Relaxed structures from a DFT study of Ag on C's site in SiC (P63mc)

They can include metastable forms and reference structures, such as a clean host or a free molecule. Learned potentials proposed many of the starting structures, and made any amorphous part.

A periodic cell (AgC47Si48, charge -3), relaxed in r2SCAN:
96
Lattice="0 0 10.0772 9.2335 5.3309 0 0 10.6619 0" pbc="T T T"
Si 4.639 2.681 0.011
Si 3.097 5.337 0.01
Si 4.606 8.013 0.011
Si 6.149 10.67 0.01
C 1.581 2.693 1.823
C 7.661 8.018 1.825
C 0.001 10.591 1.777
C 0.003 5.317 1.879
C 3.091 5.337 1.89
C 6.163 5.345 1.88
C 1.544 7.987 1.874
C 4.604 8.001 1.891
C 3.078 10.676 1.881
C 6.156 10.667 1.891
C 4.639 13.33 1.892
C 7.703 13.315 1.869
Si 0.006 1.744 2.265
Si 3.077 1.795 2.531
Si 1.551 4.432 2.515
Si 4.629 4.447 2.525
Si 0.004 7.094 2.512
Si 3.075 7.107 2.538
Si 6.155 7.127 2.53
Si 1.531 9.775 2.498
Si 4.611 9.779 2.525
Si 7.69 9.757 2.521
Si 6.174 12.437 2.535
Si 7.706 15.101 2.495
C 4.633 4.447 4.415
C 1.578 4.496 4.402
C 0.006 7.055 4.389
C 3.055 7.101 4.422
C 6.038 7.138 4.41
C 1.621 9.72 4.368
C 4.608 9.785 4.414
C 7.665 9.787 4.411
C 6.205 12.422 4.418
C 3.214 12.455 4.41
C 7.609 15.035 4.361
Ag 0.059 1.52 4.503
Si 0.003 5.294 5.021
Si 3.099 5.341 5.035
Si 6.168 5.36 5.018
Si 4.554 8.018 5.032
Si 3.075 10.689 5.02
Si 6.147 10.669 5.032
Si 4.692 13.339 5.037
Si 1.795 2.786 5.147
Si 1.503 7.978 5.058
Si 7.512 8.044 5.131
Si 7.742 13.306 5.053
Si 9.22 15.313 5.264
C 0.005 5.328 6.918
C 3.1 5.343 6.925
C 6.166 5.345 6.914
C 1.573 7.965 6.944
C 4.606 8.017 6.927
C 3.072 10.676 6.916
C 6.141 10.675 6.923
C 4.644 13.341 6.927
C 7.669 13.298 6.945
C 0.002 0.028 7.011
C 1.602 2.72 7.024
C 7.638 8.055 7.011
Si 1.544 0.925 7.548
Si 7.698 6.256 7.542
Si 0.007 8.859 7.478
Si 0.004 3.555 7.555
Si 3.126 3.585 7.574
Si 1.559 6.208 7.56
Si 4.625 6.241 7.551
Si 3.071 8.891 7.559
Si 6.121 8.922 7.583
Si 7.689 11.54 7.558
Si 4.617 11.572 7.551
Si 6.175 14.221 7.558
C 1.555 0.897 9.438
C 0.006 3.557 9.443
C 4.628 6.24 9.45
C 7.693 6.226 9.434
C 0.011 8.845 9.398
C 3.135 3.583 9.458
C 6.178 3.567 9.455
C 1.551 6.205 9.455
C 3.073 8.898 9.454
C 6.119 8.912 9.459
C 7.698 11.537 9.452
C 4.621 11.568 9.45
Si 1.566 2.684 10.048
Si 7.684 8.008 10.049
Si 0.005 10.633 10.012
Si 0.007 5.318 10.076
Si 6.169 5.346 10.074
Si 1.534 7.991 10.065
Si 3.078 10.678 10.074
Si 7.717 13.323 10.062

A periodic cell (AgC47Si48, charge -1), relaxed in r2SCAN:
96
Lattice="0 0 10.0772 9.2335 5.3309 0 0 10.6619 0" pbc="T T T"
Si 6.16 5.333 0.011
Si 1.534 7.979 0.019
Si 4.604 8.002 0.013
Si 3.066 10.659 0.006
Si 6.138 10.665 0.016
Si 9.225 10.654 0.005
Si 7.692 13.313 0.016
C 1.613 2.711 1.77
C 7.643 8.017 1.821
C 9.224 15.947 1.828
C 3.088 5.343 1.885
C 6.163 5.335 1.895
C 1.534 7.99 1.905
C 4.606 8.001 1.896
C 3.062 10.659 1.893
C 6.146 10.661 1.902
C 9.222 10.652 1.892
C 4.631 13.331 1.885
C 7.691 13.317 1.9
Si 0.023 1.801 2.205
Si 3.079 1.787 2.492
Si 1.548 4.442 2.494
Si 4.622 4.446 2.517
Si 3.073 7.11 2.534
Si 6.15 7.114 2.517
Si 1.512 9.777 2.525
Si 4.602 9.774 2.528
Si 7.682 9.752 2.524
Si 6.152 12.434 2.534
Si 9.225 12.428 2.529
Si 7.697 15.098 2.52
C 1.535 4.534 4.375
C 4.637 4.455 4.395
C 3.068 7.119 4.425
C 6.095 7.097 4.417
C 7.676 9.743 4.428
C 1.504 9.77 4.429
C 4.596 9.766 4.422
C 3.146 12.39 4.372
C 6.154 12.419 4.425
C 9.217 12.425 4.423
C 7.651 15.048 4.42
Ag 0.293 1.919 4.469
Si 6.143 5.323 5.043
Si 4.576 8.001 5.047
Si 9.219 10.647 5.042
Si 3.056 10.657 5.042
Si 6.127 10.66 5.049
Si 7.675 13.284 5.048
Si 4.603 2.689 5.064
Si 3.094 5.314 5.063
Si 1.523 7.972 5.051
Si 7.494 8.015 5.175
Si 9.145 15.787 5.193
Si 2.159 3.026 5.313
C 6.144 5.323 6.934
C 3.08 5.372 6.949
C 1.526 7.985 6.936
C 4.6 8.004 6.934
C 3.064 10.662 6.929
C 6.14 10.655 6.934
C 9.227 10.651 6.929
C 4.652 13.308 6.95
C 7.693 13.308 6.936
C 1.532 2.662 7.045
C 7.637 8.004 7.015
C 9.211 15.93 7.028
Si 3.112 3.574 7.522
Si 1.541 6.215 7.572
Si 4.61 6.232 7.574
Si 7.674 6.205 7.587
Si 3.06 8.88 7.565
Si 6.111 8.902 7.594
Si 9.22 8.882 7.576
Si 1.527 11.538 7.577
Si 7.68 11.536 7.565
Si 4.614 11.552 7.572
Si 6.164 14.202 7.575
Si 9.226 14.163 7.602
C 3.129 3.584 9.42
C 1.536 6.208 9.466
C 4.628 6.232 9.465
C 7.687 6.216 9.46
C 3.063 8.88 9.46
C 6.119 8.905 9.459
C 9.225 8.89 9.451
C 1.539 11.541 9.453
C 7.683 11.541 9.46
C 4.605 11.553 9.466
C 6.172 14.219 9.466
C 9.232 14.173 9.467
Si 1.578 2.689 10.012
Si 4.621 2.677 10.076
Si 3.091 5.329 10.076
Si 7.67 8.005 10.052
Si 9.228 15.968 10.055

A periodic cell (AgC47Si48, charge -1, atomic moments summing to 1.1 μB), relaxed in r2SCAN:
96
Lattice="0 0 10.0772 9.2335 5.3309 0 0 10.6619 0" pbc="T T T"
Si 4.627 2.674 0.009
Si 3.091 5.334 0.009
Si 6.165 5.335 0.002
Si 1.535 7.98 0.005
Si 4.606 8.006 0.006
Si 3.068 10.665 0.002
Si 6.14 10.666 0.005
Si 9.232 10.651 0.002
Si 7.698 13.312 0.006
C 1.594 2.697 1.802
C 7.626 8.03 1.793
C 9.228 15.916 1.794
C 3.086 5.336 1.89
C 6.165 5.335 1.893
C 1.538 7.982 1.888
C 4.604 8 1.889
C 9.23 10.648 1.893
C 3.064 10.665 1.893
C 6.144 10.667 1.888
C 4.626 13.33 1.89
C 7.692 13.313 1.89
Si 9.217 7.099 2.126
Si 3.071 1.789 2.514
Si 1.547 4.43 2.514
Si 4.622 4.445 2.52
Si 3.076 7.106 2.524
Si 6.152 7.121 2.514
Si 1.522 9.763 2.514
Si 4.606 9.777 2.522
Si 7.677 9.763 2.515
Si 6.154 12.437 2.524
Si 9.231 12.427 2.522
Si 7.705 15.094 2.514
Ag 0.058 1.806 4.345
C 4.631 4.45 4.413
C 1.575 4.507 4.409
C 0.003 7.093 4.416
C 3.085 7.109 4.412
C 6.093 7.116 4.411
C 1.572 9.701 4.411
C 4.606 9.781 4.415
C 7.649 9.834 4.411
C 3.155 12.436 4.409
C 6.161 12.441 4.412
C 7.671 15.046 4.411
Si 6.171 5.339 5.033
Si 3.11 5.354 5.04
Si 1.551 7.952 5.038
Si 4.584 8.011 5.037
Si 9.229 10.648 5.032
Si 3.066 10.663 5.032
Si 6.124 10.692 5.039
Si 4.655 13.342 5.04
Si 7.692 13.29 5.037
Si 1.833 2.833 5.197
Si 7.476 8.129 5.152
Si 0.008 10.402 5.154
C -0.001 5.323 6.92
C 3.091 5.342 6.927
C 6.158 5.331 6.921
C 1.54 7.977 6.926
C 4.602 8.004 6.925
C 3.071 10.664 6.92
C 6.139 10.671 6.926
C 4.634 13.332 6.927
C 7.695 13.31 6.926
C 1.587 2.692 7.028
C 7.649 8.021 7.004
C -0.001 10.609 7.004
Si 0 3.554 7.56
Si 3.122 3.579 7.586
Si 1.546 6.207 7.562
Si 4.623 6.231 7.561
Si 7.692 6.217 7.556
Si 0.001 8.838 7.581
Si 3.065 8.884 7.56
Si 6.117 8.908 7.58
Si 1.54 11.549 7.561
Si 7.688 11.538 7.56
Si 4.61 11.561 7.562
Si 6.17 14.214 7.561
C 7.691 6.216 9.435
C 0.001 8.834 9.444
C 6.114 8.91 9.444
C 9.232 8.89 9.441
C 1.543 11.546 9.441
C 3.124 3.58 9.452
C 1.544 6.204 9.456
C 4.626 6.231 9.456
C 3.065 8.885 9.455
C 7.689 11.538 9.454
C 4.607 11.561 9.456
C 6.171 14.217 9.457
Si 1.564 2.679 10.031
Si 7.667 8.01 10.029
Si 9.232 15.961 10.029

A periodic cell (AgC47Si48, charge +1), relaxed in r2SCAN:
96
Lattice="0 0 10.0772 9.2335 5.3309 0 0 10.6619 0" pbc="T T T"
Si 6.157 5.34 0.004
Si 1.544 7.987 0.021
Si 4.609 8.01 0.002
Si 3.077 10.672 0.002
Si 6.146 10.674 0.003
Si 7.691 13.317 0.019
C 1.627 2.739 1.772
C 7.643 8.052 1.8
C 4.631 2.684 1.884
C 0.002 5.337 1.888
C 6.163 5.347 1.896
C 3.094 5.355 1.883
C 1.543 8.005 1.903
C 4.615 8.015 1.889
C 0.001 10.659 1.851
C 3.072 10.679 1.895
C 6.149 10.679 1.89
C 7.696 13.333 1.901
Si 0.032 1.884 2.094
Si 3.088 1.802 2.489
Si 7.696 4.45 2.513
Si 1.557 4.468 2.494
Si 4.622 4.457 2.516
Si 0.001 7.112 2.521
Si 3.083 7.125 2.518
Si 6.156 7.128 2.498
Si 1.532 9.785 2.516
Si 4.612 9.788 2.519
Si 7.687 9.789 2.506
Si 6.157 12.448 2.518
Ag 9.227 6.815 4.286
C 3.09 1.785 4.399
C 4.62 4.45 4.412
C 1.554 4.483 4.399
C 3.083 7.119 4.411
C 6.139 7.111 4.408
C 1.551 9.76 4.418
C 4.604 9.78 4.415
C 7.686 9.787 4.411
C 6.148 12.425 4.41
C 9.229 12.431 4.417
C 7.651 15.06 4.416
Si -0.001 5.333 5.043
Si 6.15 5.333 5.049
Si 3.101 5.359 5.038
Si 4.59 8.013 5.044
Si 3.073 10.671 5.048
Si 6.129 10.675 5.044
Si 4.641 13.34 5.038
Si 1.705 2.793 5.102
Si 1.538 7.965 5.056
Si 7.681 13.283 5.053
Si 7.515 8.103 5.154
Si 9.207 15.505 5.334
C 1.547 2.675 6.939
C 4.624 2.67 6.917
C 3.084 5.339 6.916
C 6.156 5.333 6.929
C 1.541 7.982 6.942
C 4.607 8.004 6.924
C 3.072 10.665 6.927
C 6.145 10.666 6.924
C 9.232 10.663 6.923
C 7.688 13.311 6.943
C 7.67 8.008 6.981
C 9.227 15.926 7.1
Si 3.112 3.577 7.553
Si 1.546 6.21 7.567
Si 4.619 6.23 7.561
Si 7.683 6.212 7.585
Si 3.069 8.885 7.569
Si 6.12 8.907 7.576
Si 9.232 8.9 7.558
Si 1.545 11.544 7.572
Si 7.686 11.54 7.569
Si 4.612 11.559 7.56
Si 9.232 14.149 7.637
Si 6.162 14.215 7.568
C 1.547 0.9 9.449
C 0.004 3.565 9.433
C 3.116 3.582 9.417
C 6.123 8.913 9.438
C 6.169 3.562 9.459
C 1.546 6.216 9.457
C 4.624 6.236 9.453
C 7.688 6.229 9.458
C 0.002 8.842 9.495
C 3.069 8.893 9.461
C 7.691 11.546 9.459
C 4.614 11.565 9.453
Si 1.58 2.699 10.003
Si 7.664 8.025 10.018
Si 0 10.647 10.042
Si 4.627 2.679 10.072
Si 0.001 5.334 10.074
Si 3.091 5.344 10.072

A periodic cell (AgC47Si48, charge +1, atomic moments summing to 1 μB), relaxed in r2SCAN:
96
Lattice="0 0 10.0772 9.2335 5.3309 0 0 10.6619 0" pbc="T T T"
Si 3.09 5.342 0.006
Si 6.156 5.332 0
Si 1.54 7.984 0.007
Si 3.073 10.664 -0.001
Si 6.146 10.666 0
Si 9.232 10.659 -0.001
Si 4.631 13.333 0.006
Si 7.692 13.312 0.006
C 1.58 2.697 1.819
C 7.637 8.025 1.811
C 9.222 15.948 1.824
C 4.625 2.67 1.889
C 3.086 5.343 1.888
C 6.158 5.334 1.891
C 1.535 7.992 1.892
C 4.608 8.004 1.884
C 3.066 10.667 1.894
C 6.146 10.662 1.886
C 9.231 10.656 1.891
C 7.69 13.316 1.889
Si 9.213 7.122 2.12
Si 3.084 1.788 2.501
Si 4.617 4.446 2.516
Si 1.549 4.455 2.505
Si 3.076 7.117 2.517
Si 6.141 7.112 2.503
Si 1.525 9.77 2.504
Si 4.607 9.776 2.516
Si 7.684 9.773 2.503
Si 6.153 12.432 2.517
Si 9.228 12.433 2.518
Si 7.685 15.089 2.508
Ag 0.165 1.738 4.371
C 4.618 4.448 4.411
C 1.579 4.539 4.401
C 3.083 7.138 4.408
C 6.11 7.104 4.405
C 1.526 9.763 4.411
C 4.601 9.778 4.412
C 7.685 9.776 4.408
C 3.13 12.439 4.402
C 6.154 12.411 4.408
C 9.227 12.43 4.414
C 7.634 15.022 4.407
Si 0.001 5.33 5.041
Si 6.146 5.324 5.042
Si 3.113 5.382 5.042
Si 1.536 7.966 5.044
Si 4.584 8.015 5.04
Si 3.068 10.667 5.044
Si 6.127 10.667 5.041
Si 4.655 13.335 5.043
Si 7.672 13.265 5.043
Si 7.495 8.076 5.131
Si 1.893 2.913 5.209
Si 9.159 15.659 5.191
C 0.001 5.327 6.922
C 3.091 5.345 6.928
C 6.154 5.328 6.923
C 1.538 7.985 6.927
C 4.608 8.003 6.923
C 3.073 10.664 6.923
C 6.147 10.661 6.922
C 4.632 13.329 6.927
C 7.693 13.309 6.928
C 1.579 2.692 7.015
C 7.675 8.002 6.966
C 9.225 15.944 7.006
Si 0.004 3.565 7.562
Si 3.129 3.583 7.594
Si 1.546 6.212 7.564
Si 4.623 6.231 7.563
Si 7.681 6.208 7.566
Si -0.001 8.829 7.598
Si 3.069 8.885 7.562
Si 6.123 8.902 7.572
Si 1.547 11.545 7.562
Si 7.689 11.537 7.563
Si 4.615 11.556 7.562
Si 6.168 14.212 7.564
C 1.54 0.889 9.444
C 0 3.557 9.442
C 7.69 6.219 9.444
C 6.127 8.902 9.438
C 3.119 3.579 9.459
C 1.543 6.211 9.456
C 4.625 6.23 9.454
C 0 8.845 9.46
C 3.068 8.887 9.454
C 7.691 11.54 9.454
C 4.612 11.558 9.455
C 6.169 14.217 9.456
Si 1.569 2.685 10.022
Si 7.665 8.013 10.019
Si 9.23 15.962 10.026
Si 4.607 8.003 10.076

A periodic cell (AgC47Si48, charge +3), relaxed in r2SCAN:
96
Lattice="0 0 10.0772 9.2335 5.3309 0 0 10.6619 0" pbc="T T T"
Si 0 5.335 0.001
Si 3.085 5.342 0.005
Si 6.152 5.327 0.001
Si 1.546 7.982 0.004
Si 4.603 7.995 0.006
Si 3.082 10.657 0
Si 6.148 10.672 0.004
Si 4.631 13.326 0.006
Si 7.688 13.313 0.005
C 1.572 2.683 1.849
C 7.662 8.012 1.849
C 9.232 15.954 1.849
C -0.001 5.328 1.894
C 3.083 5.332 1.89
C 6.157 5.33 1.896
C 1.537 7.989 1.887
C 4.612 7.999 1.89
C 3.076 10.661 1.894
C 6.15 10.662 1.888
C 4.622 13.329 1.89
C 7.695 13.32 1.889
Si 0 1.775 2.051
Si 4.616 4.441 2.515
Si 1.545 4.458 2.5
Si 3.076 7.107 2.509
Si 6.135 7.104 2.501
Si 1.548 9.756 2.498
Si 4.615 9.772 2.515
Si 7.686 9.788 2.499
Si 3.096 12.434 2.499
Si 6.155 12.435 2.509
Si 9.232 12.437 2.516
Si 7.682 15.087 2.501
C 4.622 4.445 4.412
C 1.554 4.477 4.404
C 3.077 7.111 4.402
C 6.115 7.102 4.406
Ag 9.222 7.11 4.364
C 1.566 9.741 4.403
C 4.612 9.774 4.412
C 7.68 9.812 4.404
C 3.116 12.432 4.403
C 6.157 12.434 4.402
C 9.232 12.432 4.413
C 7.672 15.072 4.407
Si 3.114 5.361 5.049
Si 1.547 7.946 5.05
Si 4.566 8.013 5.048
Si 6.115 10.695 5.05
Si 4.661 13.343 5.05
Si 7.684 13.275 5.047
Si 0.001 5.342 5.054
Si 6.147 5.325 5.057
Si 3.089 10.656 5.054
Si 1.864 2.851 5.183
Si 7.36 8.191 5.187
Si 0.004 10.278 5.184
C 0 5.333 6.927
C 3.084 5.336 6.928
C 6.151 5.327 6.929
C 1.541 7.987 6.928
C 4.608 7.998 6.928
C 3.082 10.659 6.927
C 6.149 10.666 6.929
C 4.625 13.328 6.929
C 7.692 13.318 6.927
C 1.555 2.673 6.976
C 7.679 8.004 6.978
C 0.001 10.643 6.975
Si 0.001 3.579 7.567
Si 3.127 3.581 7.592
Si 1.544 6.213 7.57
Si 4.619 6.225 7.57
Si 7.673 6.205 7.566
Si 0.001 8.829 7.591
Si 3.072 8.883 7.569
Si 6.109 8.911 7.592
Si 1.563 11.536 7.566
Si 7.691 11.544 7.569
Si 4.616 11.555 7.57
Si 6.163 14.213 7.57
C 0.001 3.556 9.449
C 7.693 6.217 9.447
C 1.543 11.548 9.448
C 3.104 3.567 9.462
C 1.543 6.212 9.457
C 4.622 6.224 9.458
C 0 8.854 9.46
C 3.072 8.885 9.457
C 6.131 8.898 9.461
C 7.693 11.542 9.457
C 4.613 11.555 9.457
C 6.163 14.215 9.458
Si 1.564 2.679 10.012
Si 7.67 8.009 10.012
Si 0 10.63 10.011

A periodic cell (AgC47Si48, charge -2, atomic moments summing to 0.6 μB), relaxed in r2SCAN:
96
Lattice="0 0 10.0772 9.2335 5.3309 0 0 10.6619 0" pbc="T T T"
Si 4.617 2.678 0
Si 3.089 5.324 0
Si 6.163 5.336 0.011
Si 1.532 7.975 0.019
Si 4.604 8.002 0.018
Si 3.062 10.659 0.007
Si 6.134 10.667 0.019
Si 9.223 10.65 0.007
Si 7.693 13.314 0.019
C 1.604 2.703 1.784
C 7.646 8.017 1.828
C 9.226 15.941 1.83
C 4.624 2.669 1.885
C 3.085 5.335 1.885
C 6.165 5.337 1.895
C 1.537 7.98 1.902
C 4.605 7.997 1.901
C 3.06 10.656 1.892
C 6.141 10.668 1.902
C 9.22 10.65 1.893
C 7.689 13.317 1.902
Si 0.018 1.79 2.225
Si 3.071 1.783 2.503
Si 1.54 4.434 2.503
Si 4.623 4.446 2.521
Si 3.076 7.101 2.542
Si 6.154 7.118 2.527
Si 1.516 9.763 2.535
Si 4.602 9.773 2.534
Si 7.674 9.76 2.535
Si 6.148 12.44 2.542
Si 9.226 12.427 2.534
Si 7.702 15.099 2.528
C 1.537 4.535 4.379
C 4.647 4.46 4.399
C 3.085 7.094 4.429
C 6.098 7.114 4.42
C 1.55 9.693 4.426
C 4.598 9.771 4.424
C 7.631 9.821 4.426
C 3.156 12.39 4.378
C 6.147 12.449 4.429
C 9.223 12.425 4.425
C 7.669 15.05 4.421
Ag 0.235 1.908 4.468
Si 6.169 5.338 5.036
Si 1.545 7.943 5.048
Si 4.585 8.001 5.046
Si 3.052 10.649 5.035
Si 9.209 10.646 5.035
Si 6.113 10.692 5.047
Si 7.682 13.296 5.046
Si 4.607 2.698 5.062
Si 3.102 5.306 5.062
Si 7.506 8.087 5.155
Si 9.218 15.778 5.158
Si 2.116 2.999 5.287
C 6.151 5.328 6.931
C 3.082 5.368 6.95
C 1.529 7.974 6.937
C 4.599 8.005 6.935
C 9.223 10.649 6.928
C 3.061 10.659 6.928
C 6.132 10.663 6.936
C 4.651 13.312 6.95
C 7.693 13.308 6.936
C 1.526 2.659 7.036
C 7.628 8.016 7.019
C 9.217 15.924 7.021
Si 3.106 3.57 7.514
Si 1.539 6.208 7.571
Si 4.615 6.233 7.572
Si 7.688 6.214 7.57
Si 3.058 8.876 7.565
Si 6.11 8.905 7.592
Si 9.212 8.875 7.567
Si 1.519 11.536 7.567
Si 7.677 11.537 7.565
Si 4.607 11.555 7.571
Si 6.167 14.207 7.572
Si 9.228 14.166 7.594
C 3.123 3.579 9.416
C 9.225 8.889 9.45
C 1.538 11.541 9.45
C 1.535 6.203 9.466
C 4.627 6.231 9.466
C 7.69 6.217 9.454
C 0 8.838 9.466
C 3.062 8.877 9.461
C 6.115 8.908 9.465
C 7.68 11.541 9.461
C 4.601 11.555 9.466
C 6.171 14.219 9.466
Si 1.57 2.683 10.019
Si 7.671 8.005 10.056
Si 9.229 15.969 10.056

A periodic cell (AgC47Si48, atomic moments summing to 0.5 μB), relaxed in r2SCAN:
96
Lattice="0 0 10.0772 9.2335 5.3309 0 0 10.6619 0" pbc="T T T"
Si 4.624 2.673 0.01
Si 3.089 5.333 0.01
Si 6.16 5.333 0.007
Si 1.536 7.981 0.012
Si 4.608 7.999 0.01
Si 3.071 10.655 0.006
Si 6.142 10.666 0.011
Si 9.224 10.659 0.007
Si 7.692 13.317 0.012
C 1.577 2.688 1.815
C 7.637 8.017 1.826
C 9.221 15.936 1.829
C 3.08 5.336 1.892
C 6.16 5.334 1.892
C 1.533 7.985 1.899
C 4.603 7.997 1.896
C 3.064 10.655 1.894
C 6.142 10.662 1.898
C 9.221 10.654 1.894
C 4.621 13.327 1.893
C 7.687 13.315 1.898
Si 9.207 7.098 2.183
Si 3.075 1.777 2.502
Si 1.538 4.443 2.504
Si 4.619 4.445 2.518
Si 3.072 7.105 2.534
Si 6.142 7.109 2.514
Si 1.522 9.764 2.516
Si 4.604 9.771 2.528
Si 7.679 9.766 2.516
Si 6.147 12.434 2.535
Si 9.224 12.43 2.528
Si 7.688 15.092 2.516
Ag 0.352 1.956 4.438
C 1.529 4.512 4.387
C 4.64 4.459 4.398
C 3.077 7.113 4.425
C 6.117 7.103 4.415
C 1.522 9.758 4.421
C 4.603 9.77 4.422
C 7.676 9.767 4.42
C 3.115 12.395 4.385
C 6.149 12.431 4.426
C 9.222 12.431 4.423
C 7.664 15.063 4.416
Si 6.151 5.328 5.046
Si 4.584 8.004 5.049
Si 3.064 10.652 5.048
Si 9.221 10.657 5.047
Si 7.679 13.291 5.049
Si 4.611 2.695 5.069
Si 3.103 5.323 5.067
Si 1.533 7.965 5.051
Si 7.517 8.049 5.14
Si 6.126 10.672 5.05
Si 9.182 15.793 5.15
Si 2.179 3.042 5.359
C 6.151 5.327 6.934
C 1.533 7.988 6.933
C 4.611 8.005 6.931
C 3.071 10.661 6.932
C 6.147 10.659 6.931
C 9.229 10.656 6.931
C 7.699 13.316 6.932
C 3.086 5.369 6.956
C 7.664 8.001 6.982
C 4.653 13.314 6.957
C 9.222 15.957 6.989
C 1.548 2.671 7.069
Si 3.123 3.579 7.566
Si 1.543 6.217 7.575
Si 4.618 6.236 7.575
Si 7.681 6.209 7.575
Si 3.068 8.879 7.567
Si 6.123 8.901 7.581
Si 9.229 8.889 7.578
Si 1.54 11.543 7.578
Si 7.685 11.543 7.567
Si 4.618 11.553 7.574
Si 6.171 14.207 7.575
Si 9.232 14.174 7.586
C 3.122 3.579 9.453
C 1.537 6.208 9.467
C 4.627 6.228 9.466
C 7.693 6.218 9.452
C 0 8.849 9.455
C 3.068 8.878 9.46
C 6.127 8.902 9.45
C 9.226 8.89 9.456
C 1.539 11.54 9.457
C 7.685 11.545 9.46
C 4.606 11.553 9.467
C 6.169 14.22 9.466
Si 1.567 2.682 10.024
Si 7.668 8.009 10.041
Si 9.23 15.963 10.042

A periodic cell (AgC47Si48, atomic moments summing to 1.6 μB), relaxed in r2SCAN:
96
Lattice="0 0 10.0772 9.2335 5.3309 0 0 10.6619 0" pbc="T T T"
Si 4.632 2.675 0.015
Si 0.004 5.326 0.01
Si 3.094 5.34 0.015
Si 6.165 5.335 0.01
Si 1.543 7.984 0.014
Si 4.608 8.006 0.015
Si 3.075 10.667 0.009
Si 6.145 10.671 0.014
Si 7.699 13.314 0.015
C 1.581 2.69 1.832
C 7.655 8.021 1.827
C 0.003 10.616 1.829
C 4.629 2.671 1.897
C 0.003 5.323 1.901
C 3.09 5.338 1.897
C 6.166 5.335 1.902
C 1.542 7.987 1.896
C 4.611 8.003 1.897
C 3.073 10.669 1.9
C 6.148 10.669 1.896
C 7.697 13.318 1.898
Si -0.001 1.778 2.217
Si 3.086 1.787 2.52
Si 1.552 4.445 2.52
Si 4.624 4.446 2.529
Si 0.002 7.101 2.53
Si 3.08 7.11 2.531
Si 6.151 7.117 2.52
Si 1.538 9.763 2.519
Si 4.611 9.778 2.529
Si 7.684 9.777 2.519
Si 6.157 12.439 2.532
Si 7.701 15.095 2.521
C 4.63 4.45 4.423
C 1.584 4.514 4.415
C 0.003 7.096 4.423
C 3.081 7.111 4.419
C 6.078 7.113 4.415
C 1.584 9.698 4.415
C 4.609 9.781 4.423
C 7.651 9.849 4.414
C 3.163 12.442 4.414
C 6.159 12.44 4.419
C 7.662 15.033 4.416
Ag 9.229 7.116 4.453
Si 0.002 5.326 5.044
Si 6.168 5.336 5.046
Si 3.117 5.365 5.049
Si 1.553 7.949 5.048
Si 4.575 8.012 5.048
Si 3.076 10.666 5.043
Si 6.122 10.698 5.048
Si 4.665 13.343 5.049
Si 7.687 13.28 5.048
Si 1.829 2.832 5.163
Si 7.413 8.167 5.161
Si 0.009 10.335 5.16
C 4.635 2.675 6.936
C 0.004 5.327 6.93
C 3.095 5.342 6.936
C 6.163 5.334 6.931
C 1.544 7.981 6.936
C 4.607 8.006 6.936
C 3.077 10.666 6.929
C 6.144 10.672 6.936
C 7.698 13.312 6.937
C 1.584 2.691 7.006
C 7.658 8.021 7.005
C 0.004 10.615 7.005
Si 0.005 3.561 7.564
Si 3.123 3.58 7.595
Si 1.549 6.21 7.57
Si 4.627 6.233 7.57
Si 7.695 6.217 7.564
Si 0.005 8.839 7.595
Si 3.07 8.887 7.57
Si 6.12 8.91 7.594
Si 1.548 11.55 7.564
Si 7.692 11.541 7.57
Si 4.614 11.563 7.57
Si 6.173 14.216 7.57
C 0.005 3.558 9.451
C 3.118 3.577 9.465
C 1.548 6.21 9.464
C 4.629 6.232 9.464
C 7.698 6.22 9.45
C 0.005 8.845 9.464
C 3.07 8.889 9.463
C 6.124 8.908 9.464
C 7.695 11.54 9.464
C 1.544 11.552 9.45
C 4.613 11.563 9.463
C 6.173 14.219 9.464
Si 1.568 2.682 10.04
Si 7.672 8.013 10.038
Si 0.004 10.633 10.039

A periodic cell (AgC47Si48, charge +2, atomic moments summing to 0.5 μB), relaxed in r2SCAN:
96
Lattice="0 0 10.0772 9.2335 5.3309 0 0 10.6619 0" pbc="T T T"
Si 0.001 5.332 0.003
Si 3.088 5.339 0.004
Si 6.155 5.329 0.004
Si 1.543 7.983 0.008
Si 4.605 7.999 0.009
Si 3.08 10.66 0.002
Si 6.147 10.67 0.008
Si 4.63 13.331 0.004
Si 7.693 13.314 0.008
C 1.609 2.704 1.809
C 7.647 8.025 1.825
C 0.003 10.602 1.824
C 0.002 5.323 1.897
C 3.089 5.336 1.89
C 6.165 5.335 1.899
C 1.54 7.987 1.893
C 4.612 8.002 1.894
C 3.072 10.665 1.897
C 6.15 10.665 1.893
C 4.628 13.332 1.89
C 7.698 13.319 1.894
Si 0.02 1.786 1.973
Si 4.622 4.444 2.517
Si 1.552 4.451 2.5
Si 0.001 7.101 2.519
Si 3.079 7.109 2.512
Si 6.146 7.113 2.504
Si 1.54 9.76 2.505
Si 4.612 9.776 2.519
Si 7.685 9.779 2.505
Si 3.093 12.444 2.5
Si 6.158 12.437 2.513
Si 7.695 15.091 2.504
Ag 9.181 7.083 4.245
C 4.624 4.446 4.414
C 1.55 4.46 4.409
C 3.077 7.109 4.407
C 6.129 7.108 4.416
C 1.551 9.75 4.414
C 4.608 9.775 4.417
C 7.681 9.794 4.415
C 3.1 12.437 4.409
C 6.156 12.434 4.407
C 9.232 12.429 4.417
C 7.683 15.08 4.416
Si 3.107 5.352 5.046
Si 4.573 8.009 5.048
Si 4.65 13.339 5.047
Si 7.686 13.282 5.048
Si 0.001 5.333 5.053
Si 6.151 5.327 5.055
Si 1.545 7.952 5.051
Si 3.081 10.659 5.052
Si 6.12 10.689 5.05
Si 1.78 2.803 5.173
Si 7.413 8.159 5.211
Si 0.002 10.341 5.208
C -0.001 5.33 6.928
C 3.085 5.336 6.925
C 6.154 5.329 6.93
C 1.539 7.984 6.93
C 4.606 7.999 6.929
C 3.078 10.66 6.928
C 6.146 10.665 6.93
C 4.625 13.329 6.926
C 7.693 13.315 6.929
C 1.559 2.676 6.98
C 7.663 8.012 7.006
C 9.232 15.957 7.004
Si 0 3.574 7.572
Si 3.124 3.579 7.584
Si 1.545 6.211 7.569
Si 4.619 6.226 7.57
Si 7.675 6.207 7.577
Si 0 8.826 7.6
Si 3.069 8.882 7.57
Si 6.106 8.912 7.602
Si 1.558 11.538 7.572
Si 7.689 11.542 7.57
Si 4.614 11.557 7.57
Si 6.163 14.212 7.569
C 0.004 3.56 9.447
C 3.114 3.574 9.444
C 7.691 6.216 9.45
C 1.547 11.548 9.446
C 1.545 6.212 9.459
C 4.624 6.227 9.459
C 0.002 8.845 9.458
C 3.071 8.885 9.46
C 6.124 8.904 9.459
C 7.693 11.542 9.46
C 4.615 11.557 9.459
C 6.167 14.216 9.459
Si 1.575 2.685 10.011
Si 7.667 8.013 10.019
Si 0.002 10.627 10.019
